Relaxed crystal structures

SrMoO3 (Pm-3m), relaxed in r2SCAN:
{"group": "Pm-3m", "cell": {"a": 3.986}, "sites": [["O", "3c", 0, 0.5, 0.5], ["Sr", "1a", 0, 0, 0], ["Mo", "1b", 0.5, 0.5, 0.5]]}

BaRhH3 (Pm-3m), relaxed in r2SCAN:
{"group": "Pm-3m", "cell": {"a": 3.909}, "sites": [["H", "3c", 0, 0.5, 0.5], ["Ba", "1a", 0, 0, 0], ["Rh", "1b", 0.5, 0.5, 0.5]]}

NaCuH3 (Pm-3m), relaxed in PBE:
{"group": "Pm-3m", "cell": {"a": 3.505}, "sites": [["H", "3c", 0, 0.5, 0.5], ["Na", "1a", 0, 0, 0], ["Cu", "1b", 0.5, 0.5, 0.5]]}

NaCuH3 (Pm-3m), relaxed in r2SCAN:
{"group": "Pm-3m", "cell": {"a": 3.462}, "sites": [["H", "3c", 0, 0.5, 0.5], ["Na", "1a", 0, 0, 0], ["Cu", "1b", 0.5, 0.5, 0.5]]}

LiPdH3 (Pm-3m), relaxed in PBE:
{"group": "Pm-3m", "cell": {"a": 3.504}, "sites": [["H", "3c", 0, 0.5, 0.5], ["Li", "1a", 0, 0, 0], ["Pd", "1b", 0.5, 0.5, 0.5]]}

CaPdH3 (Pm-3m), relaxed in PBE:
{"group": "Pm-3m", "cell": {"a": 3.724}, "sites": [["H", "3c", 0, 0.5, 0.5], ["Ca", "1a", 0, 0, 0], ["Pd", "1b", 0.5, 0.5, 0.5]]}

CaCuH3 (Pm-3m), relaxed in PBE:
{"group": "Pm-3m", "cell": {"a": 3.619}, "sites": [["H", "3c", 0, 0.5, 0.5], ["Ca", "1a", 0, 0, 0], ["Cu", "1b", 0.5, 0.5, 0.5]]}

BaPdH3 (Pm-3m), relaxed in PBE:
{"group": "Pm-3m", "cell": {"a": 3.99}, "sites": [["H", "3c", 0, 0.5, 0.5], ["Ba", "1a", 0, 0, 0], ["Pd", "1b", 0.5, 0.5, 0.5]]}
